Relaxed point defects in ZnAlAgGaLiS5 (P21)

Each is one defect in a periodic cell, named by the atoms that it adds and removes. Nearby atoms may have rearranged, and its site needn't be the most stable one. Unless it was free, the lattice is the bulk crystal's, which may come from another functional.

P in place of one S atom (Ag8Al8Ga8Li8PS39Zn8, charge +1), loosely relaxed in r2SCAN:
80
Lattice="-3.2933 6.366 -9.8166 -3.2933 -6.366 -9.8166 -13.0899 0 0.0158" pbc="T T T"
Ga -15.317 0.031 -17.798
S -10.856 -0.558 -17.697
Ga -8.602 0.064 -17.674
S -17.473 -0.789 -17.499
S -14.175 -0.602 -15.901
S -7.612 -0.746 -15.776
Al -12.015 0.05 -15.818
Al -5.478 -0.057 -15.642
S -12.02 2.308 -15.603
S -5.562 2.192 -15.317
S -11.028 -0.894 -14.039
Al -10.912 -3.147 -13.917
S -17.507 -0.939 -13.852
Li -8.797 0.024 -13.777
Al -11.01 3.193 -13.779
Li -15.255 -0.035 -13.734
S -8.887 2.453 -13.65
Al -17.467 -3.178 -13.597
S -15.416 2.412 -13.615
Al -17.538 3.161 -13.61
S -15.364 -3.978 -13.438
S -11.927 -3.806 -12.014
Ag -12.051 0.024 -11.875
S -12.093 2.547 -11.862
S -5.609 -3.81 -11.769
Ga -7.877 -3.096 -11.814
S -7.898 -0.864 -11.759
Ag -5.562 0.097 -11.843
Ga -14.319 3.229 -11.771
Ga -7.822 3.287 -11.793
Ga -14.105 -3.167 -11.703
S -14.389 -0.95 -11.676
S -5.57 2.612 -11.73
Zn -10.95 -3.138 -9.964
S -8.747 2.35 -9.952
S -8.787 -3.996 -9.919
S -15.303 2.297 -9.941
Zn -15.287 -0.051 -9.795
Zn -8.765 0.017 -9.839
Zn -10.924 3.139 -9.848
Zn -4.348 3.223 -9.775
S -10.935 5.467 -9.751
Zn -4.96 -2.948 -9.748
S -10.935 -0.808 -9.719
S -4.427 -0.753 -9.692
S -4.302 5.582 -9.699
Zn -15.156 6.241 -9.698
S -14.419 -4.193 -9.608
P -12.492 -4.1 -8.523
Ag -7.474 -3.132 -7.867
Ga -11.883 0.094 -7.86
S -11.786 2.323 -7.894
S -5.261 2.394 -7.856
Ag -7.643 3.274 -7.858
S -5.107 -4.053 -7.839
S -7.575 -0.589 -7.842
S -14.15 -0.537 -7.751
Ga -5.358 0.167 -7.819
Ag -14.198 3.049 -7.791
Ag -13.914 -2.906 -7.012
S -10.847 -0.761 -6.007
S -4.292 -0.692 -5.982
Al -8.725 0 -5.945
Li -4.287 3.199 -5.861
Li -11.029 -3.179 -5.83
Li -4.417 -3.098 -5.781
Al -2.167 0.026 -5.838
S -8.729 2.263 -5.788
Li -10.98 3.235 -5.812
S -2.083 2.263 -5.578
S -7.7 -0.924 -4.18
S -14.237 -0.953 -4.074
Li -5.484 0.011 -3.965
Li -11.988 -0.047 -3.918
S -5.513 2.452 -3.906
Ag -8.728 0.023 -2.047
Ag -2.201 0.008 -1.973
S -11.094 -0.905 -1.88
S -4.578 -0.841 -1.947
Zn -5.5 0.009 -0.048

P in place of one S atom (Ag8Al8Ga8Li8PS39Zn8, charge +3), relaxed in r2SCAN:
80
Lattice="-3.2933 6.366 -9.8166 -3.2933 -6.366 -9.8166 -13.0899 0 0.0158" pbc="T T T"
S -10.877 -0.552 -17.681
Ga -15.367 -0.085 -17.656
Ga -8.623 0.068 -17.657
S -17.517 -0.85 -17.465
S -7.635 -0.741 -15.759
S -14.176 -0.598 -15.819
Al -11.998 0.069 -15.793
Al -5.505 -0.094 -15.603
S -11.945 2.325 -15.603
S -5.401 2.174 -15.407
S -11.023 -0.875 -14.017
Al -10.877 -3.124 -13.941
S -17.515 -0.952 -13.826
Li -8.802 0.042 -13.755
Al -10.951 3.216 -13.774
Li -15.286 -0.03 -13.689
Al -17.497 -3.187 -13.579
S -15.386 2.403 -13.593
S -8.84 2.464 -13.638
Al -17.5 3.169 -13.615
S -15.381 -3.974 -13.43
S -11.905 -3.787 -12.029
Ag -12.014 0.08 -11.875
S -12.07 2.591 -11.854
S -5.643 -3.828 -11.763
Ga -14.066 -3.084 -11.822
Ga -7.892 -3.077 -11.807
Ag -5.583 0.097 -11.837
S -5.585 2.606 -11.771
Ga -14.303 3.208 -11.751
Ga -7.828 3.312 -11.771
S -7.913 -0.847 -11.744
S -14.344 -0.901 -11.645
Zn -10.931 -3.04 -10
S -8.808 -3.958 -9.882
S -15.319 2.312 -9.925
S -8.757 2.396 -9.919
Zn -10.937 3.177 -9.851
Zn -8.785 -6.308 -9.824
Zn -5.015 -2.933 -9.764
Zn -15.308 -0.026 -9.782
Zn -8.736 0.056 -9.821
Zn -4.408 3.183 -9.795
S -14.328 -4.372 -9.74
S -10.933 -0.764 -9.719
S -4.426 -0.752 -9.702
S -4.398 5.543 -9.707
S -10.989 5.587 -9.715
Zn -15.262 5.996 -9.655
P -12.549 -4.222 -8.697
S -5.035 -4.058 -7.857
Ag -7.401 -3.123 -7.88
Ga -11.855 0.127 -7.85
S -11.804 2.36 -7.893
S -14.124 -0.567 -7.769
S -7.565 -0.585 -7.839
Ga -5.348 0.154 -7.814
S -5.242 2.38 -7.841
Ag -14.228 2.973 -7.769
Ag -7.594 3.272 -7.844
Ag -14.326 -2.988 -7.495
S -10.839 -0.721 -5.996
S -4.274 -0.735 -5.993
Al -8.704 0.027 -5.947
Li -4.351 -3.141 -5.767
Al -2.165 0.002 -5.834
S -8.727 2.287 -5.787
Li -10.983 3.222 -5.792
Li -4.28 3.201 -5.85
Li -10.825 -3.078 -5.596
S -2.08 2.235 -5.57
S -7.692 -0.9 -4.172
S -14.217 -0.959 -4.082
Li -5.454 0.017 -3.979
Li -11.984 -0.029 -3.918
S -5.5 2.455 -3.898
Ag -8.776 0.003 -2.087
Ag -2.237 -0.005 -2.024
S -11.108 -0.914 -1.86
S -4.616 -0.816 -1.915

P in place of one S atom (Ag8Al8Ga8Li8PS39Zn8, atomic moments summing to 0.6 μB), relaxed in r2SCAN:
80
Lattice="-3.2933 6.366 -9.8166 -3.2933 -6.366 -9.8166 -13.0899 0 0.0158" pbc="T T T"
Ga -15.182 0.089 -17.667
Ga -8.639 0.073 -17.68
S -17.425 -0.602 -17.627
S -10.884 -0.601 -17.633
S -14.129 -0.744 -15.81
S -7.587 -0.737 -15.807
Al -12.004 -0.003 -15.724
Al -5.462 0.001 -15.744
S -5.423 2.247 -15.55
S -11.986 2.25 -15.508
S -17.541 -0.915 -13.93
S -10.997 -0.931 -13.942
Li -15.284 0.002 -13.77
Li -8.766 0.014 -13.779
Al -17.482 3.155 -13.751
Al -17.505 -3.184 -13.705
Al -10.968 -3.183 -13.716
S -15.342 2.438 -13.659
Al -10.983 3.182 -13.726
S -8.876 2.438 -13.649
S -12.096 -3.78 -11.81
S -5.545 -3.784 -11.814
Ga -14.339 -3.1 -11.772
Ga -7.781 -3.08 -11.77
Ag -12.055 0.053 -11.826
Ag -5.482 0.065 -11.786
S -12.095 2.587 -11.813
P -5.537 2.564 -11.791
Ga -7.779 3.219 -11.782
Ga -14.337 3.262 -11.776
S -14.421 -0.864 -11.724
S -7.857 -0.821 -11.725
S -15.292 -4.03 -9.929
S -8.739 -4.006 -9.928
S -15.258 2.344 -9.908
S -8.79 2.36 -9.918
Zn -10.915 -3.177 -9.81
Zn -4.364 -3.183 -9.814
Zn -15.284 0.012 -9.803
Zn -8.776 0.037 -9.801
Zn -4.381 3.097 -9.799
Zn -10.941 3.194 -9.803
Zn -15.32 6.353 -9.816
S -10.935 -0.833 -9.7
S -4.374 -0.824 -9.668
S -10.936 5.54 -9.696
S -4.391 5.485 -9.693
S -5.267 -4.053 -7.909
S -11.807 -4.04 -7.897
S -11.82 2.327 -7.882
Ag -14.167 -3.129 -7.821
Ag -7.627 -3.132 -7.795
S -14.126 -0.597 -7.799
S -7.583 -0.598 -7.812
Ga -11.885 0.092 -7.85
Ga -5.343 0.09 -7.812
S -5.251 2.32 -7.835
Ag -14.179 3.234 -7.776
Ag -7.623 3.221 -7.827
S -4.285 -0.762 -5.97
S -10.834 -0.736 -5.991
Li -10.912 -3.178 -5.87
Li -4.382 -3.215 -5.851
Al -8.71 0.003 -5.905
Al -2.164 -0.006 -5.904
Li -10.913 3.179 -5.857
Li -4.368 3.194 -5.823
S -8.674 2.256 -5.681
S -2.14 2.252 -5.673
S -14.222 -0.941 -4.129
S -7.705 -0.927 -4.129
Li -11.996 -0.005 -3.949
Li -5.458 -0.007 -3.938
S -12.089 2.443 -3.822
S -5.544 2.455 -3.808
Ag -8.758 0.047 -2.008
Ag -2.211 0 -2.017
S -11.123 -0.864 -1.91
S -4.58 -0.887 -1.912
Zn -5.464 0.002 -0.008

P in place of one S atom (Ag8Al8Ga8Li8PS39Zn8, charge +2, atomic moments summing to 0.6 μB), loosely relaxed in r2SCAN:
80
Lattice="-3.2933 6.366 -9.8166 -3.2933 -6.366 -9.8166 -13.0899 0 0.0158" pbc="T T T"
S -10.877 -0.555 -17.693
Ga -15.366 -0.024 -17.726
Ga -8.623 0.06 -17.67
S -17.507 -0.833 -17.495
S -14.185 -0.579 -15.864
S -7.636 -0.754 -15.772
Al -12.008 0.058 -15.805
Al -5.501 -0.11 -15.634
S -11.965 2.314 -15.6
S -5.46 2.155 -15.373
S -11.032 -0.891 -14.027
Al -10.905 -3.142 -13.923
S -17.521 -0.957 -13.843
Li -8.809 0.031 -13.768
Al -10.965 3.204 -13.772
Li -15.284 -0.041 -13.718
Al -17.497 -3.193 -13.59
S -15.396 2.395 -13.605
S -8.849 2.458 -13.642
Al -17.512 3.154 -13.614
S -15.384 -3.977 -13.438
S -11.931 -3.796 -12.011
Ag -12.029 0.063 -11.882
S -12.072 2.578 -11.855
S -5.635 -3.83 -11.764
Ga -14.102 -3.125 -11.766
Ga -7.894 -3.089 -11.803
S -7.907 -0.858 -11.758
Ag -5.571 0.089 -11.836
S -5.577 2.601 -11.757
Ga -14.307 3.22 -11.762
Ga -7.821 3.305 -11.777
S -14.363 -0.925 -11.679
Zn -10.957 -3.052 -9.985
S -8.825 -3.978 -9.896
S -15.31 2.3 -9.94
S -8.751 2.38 -9.934
Zn -8.808 -6.337 -9.844
Zn -4.983 -2.955 -9.759
Zn -15.301 -0.037 -9.817
Zn -8.738 0.046 -9.838
Zn -10.927 3.177 -9.838
Zn -4.373 3.198 -9.794
S -14.418 -4.284 -9.687
S -10.926 -0.762 -9.722
S -4.421 -0.766 -9.702
S -10.98 5.535 -9.726
S -4.36 5.558 -9.709
Zn -15.221 6.108 -9.693
P -12.582 -4.15 -8.645
Ag -7.448 -3.126 -7.888
Ga -11.849 0.136 -7.858
S -11.783 2.361 -7.881
S -5.249 2.378 -7.86
S -5.083 -4.062 -7.848
S -7.57 -0.586 -7.843
S -14.121 -0.523 -7.779
Ga -5.351 0.153 -7.826
Ag -14.213 2.995 -7.779
Ag -7.617 3.276 -7.844
Ag -14.201 -2.893 -7.258
S -10.838 -0.74 -6.008
S -4.273 -0.728 -6.001
Al -8.706 0.013 -5.943
Li -4.304 3.188 -5.856
Li -4.372 -3.134 -5.783
Al -2.163 0.016 -5.843
S -8.735 2.274 -5.785
Li -10.982 3.246 -5.793
Li -10.868 -3.111 -5.651
S -2.098 2.246 -5.577
S -7.683 -0.914 -4.178
S -14.222 -0.968 -4.094
Li -5.458 0.011 -3.981
Li -11.984 -0.039 -3.923
S -5.518 2.449 -3.894
Ag -8.749 0.018 -2.078
Ag -2.223 -0.012 -2.015
S -11.102 -0.912 -1.883
S -4.607 -0.825 -1.932

P in place of one S atom (Ag18Al18Ga18Li18PS89Zn18, charge -1), relaxed in r2SCAN:
180
Lattice="-9.7966 -6.366 9.8324 -9.8382 6.366 -9.8087 -3.2933 -12.732 -9.8166" pbc="T T T"
S -14.123 -7.11 -15.792
Al -11.996 -6.356 -15.706
S -11.938 -4.112 -15.533
S -10.966 -0.914 -13.977
S -10.991 -7.326 -13.949
Li -8.773 -6.341 -13.757
Al -17.505 -9.553 -13.712
Al -10.964 -9.563 -13.719
Li -15.276 -6.345 -13.739
Al -10.967 -3.196 -13.691
S -18.631 -10.15 -11.804
S -12.084 -10.16 -11.804
Ga -14.338 -9.482 -11.762
Ga -7.795 -9.467 -11.772
Ag -12.064 -6.248 -11.84
P -12.058 -3.849 -11.788
Ga -14.224 -3.126 -11.771
Ag -12.067 -0.028 -11.827
S -14.408 -7.262 -11.715
S -7.864 -7.233 -11.733
S -15.294 -10.4 -9.913
S -8.741 -10.389 -9.92
S -15.326 -4.004 -9.93
S -8.728 -4.01 -9.901
Zn -10.978 -3.216 -9.869
S -8.746 2.35 -9.92
Zn -21.847 -12.729 -9.795
Zn -17.455 -9.541 -9.797
Zn -10.914 -9.547 -9.787
Zn -4.372 -9.547 -9.798
Zn -15.299 -6.332 -9.824
Zn -8.775 -6.345 -9.826
Zn -8.775 -0.001 -9.817
Zn -10.922 3.179 -9.792
S -17.471 -7.2 -9.689
S -10.93 -7.219 -9.69
S -10.926 -0.822 -9.665
S -18.349 -10.413 -7.887
S -11.82 -10.424 -7.882
S -5.266 -10.41 -7.887
Ga -11.876 -6.271 -7.851
S -11.763 -4.044 -7.852
S -5.257 -4.046 -7.891
S -11.813 2.33 -7.872
S -20.675 -13.337 -7.793
S -14.133 -13.342 -7.793
S -7.584 -13.328 -7.803
Ga -11.886 -12.656 -7.836
Ga -18.437 -12.648 -7.834
Ga -5.333 -12.648 -7.839
Ag -20.712 -9.484 -7.796
Ag -14.184 -9.492 -7.794
Ag -7.635 -9.503 -7.78
S -14.128 -6.965 -7.811
S -7.583 -6.968 -7.812
Ga -18.43 -6.278 -7.844
Ga -5.338 -6.285 -7.844
Ag -14.141 -3.163 -7.84
Ag -7.628 -3.128 -7.784
S -14.13 -0.608 -7.801
S -7.589 -0.597 -7.804
Ga -11.881 0.087 -7.841
Ag -7.634 3.231 -7.793
S -17.386 -13.474 -5.97
S -10.835 -13.484 -5.976
S -17.371 -7.099 -5.984
S -10.835 -7.116 -5.98
S -4.285 -7.122 -5.994
S -10.833 -0.742 -5.968
Al -15.262 -12.737 -5.891
Al -8.71 -12.735 -5.896
Li -10.936 -9.554 -5.85
Li -17.45 -9.541 -5.86
Al -15.245 -6.365 -5.908
Al -8.713 -6.378 -5.905
Li -4.381 -3.195 -5.851
Al -15.246 -0.012 -5.899
Al -8.709 -0.013 -5.893
Li -4.36 -9.584 -5.824
Li -17.463 -3.194 -5.847
Li -10.912 -3.185 -5.826
Li -10.919 3.18 -5.839
S -15.218 -10.484 -5.672
S -8.71 -10.487 -5.674
S -15.217 -4.11 -5.678
S -8.68 -4.121 -5.667
S -8.684 2.239 -5.678
S -14.244 -13.668 -4.119
S -7.684 -13.666 -4.129
S -14.247 -7.299 -4.122
S -7.705 -7.296 -4.128
S -14.245 -0.939 -4.113
S -7.693 -0.947 -4.119
Li -5.459 -6.385 -3.953
Al -14.221 -15.922 -3.885
Li -12.006 -12.739 -3.941
Al -14.223 -9.553 -3.887
Al -7.67 -9.555 -3.904
Li -18.538 -6.379 -3.933
Li -12.005 -6.378 -3.947
Al -14.219 -3.194 -3.894
Al -7.668 -3.2 -3.892
Li -12.005 -0.019 -3.935
Li -5.455 -0.021 -3.94
S -18.596 -10.271 -3.841
S -12.099 -10.295 -3.812
S -5.576 -10.287 -3.812
S -18.637 -3.928 -3.805
S -12.093 -3.933 -3.799
S -5.544 -3.934 -3.811
S -12.097 2.419 -3.811
S -5.545 2.42 -3.812
S -15.34 -16.519 -1.979
Ga -11.04 -15.833 -1.954
Ag -15.3 -12.675 -1.999
Ag -8.739 -12.679 -2.011
S -15.342 -10.142 -1.984
S -8.81 -10.145 -1.994
Ga -11.046 -9.466 -1.954
Ag -15.305 -6.323 -1.999
Ag -8.751 -6.323 -2.01
S -15.344 -3.784 -1.981
S -8.797 -3.786 -1.981
S -2.247 -3.812 -1.989
Ag -15.294 0.046 -1.995
Ag -8.741 0.037 -2
Ag -2.203 0.045 -2.007
S -11.113 -13.595 -1.906
Ga -17.612 -9.483 -1.943
S -17.66 -7.235 -1.888
S -11.125 -7.226 -1.901
S -4.617 -7.228 -1.915
Ga -17.594 -3.105 -1.939
Ga -11.044 -3.106 -1.941
Ga -4.486 -3.122 -1.947
S -17.662 -0.866 -1.893
S -11.114 -0.87 -1.895
S -4.567 -0.879 -1.903
S -11.996 -16.749 -0.109
S -12.005 -10.378 -0.107
S -12.003 -4.017 -0.091
S -5.451 -4.016 -0.094
Zn -12.016 -12.724 0.005
Zn -14.181 -9.548 0.019
Zn -7.63 -9.547 0.015
Zn -12.018 -6.363 0.011
Zn -5.465 -6.37 -0.007
Zn -14.176 -3.182 0.027
Zn -7.619 -3.187 0.026
Zn -12.013 -0.003 0.017
Zn -5.462 0.001 0.004
S -14.186 -13.566 0.13
S -14.188 -7.199 0.139
S -7.649 -7.196 0.132
S -14.182 -0.838 0.135
S -7.634 -0.842 0.133
S -1.09 -0.834 0.123
S -8.54 -10.407 1.933
S -15.061 -4.049 1.943
S -8.525 -4.046 1.938
S -10.838 -13.322 2
Ag -10.901 -9.501 2.029
S -10.844 -6.964 2.02
Ga -15.145 -6.285 1.987
Ga -8.594 -6.286 1.977
Ag -10.891 -3.141 2.042
Ag -4.342 -3.13 2.033
S -14.09 -7.117 3.847
S -7.539 -7.109 3.84
Al -11.957 -12.736 3.92
Al -11.967 -6.379 3.928
Li -14.182 -3.187 3.984
Li -7.629 -3.194 3.97
S -5.395 -4.122 4.146
S -11.942 -10.476 4.155
S -11.944 -4.124 4.161
S -10.954 -7.306 5.703
Al -10.93 -9.567 5.936
Li -8.714 -6.38 5.878
S -8.803 -3.932 6.004
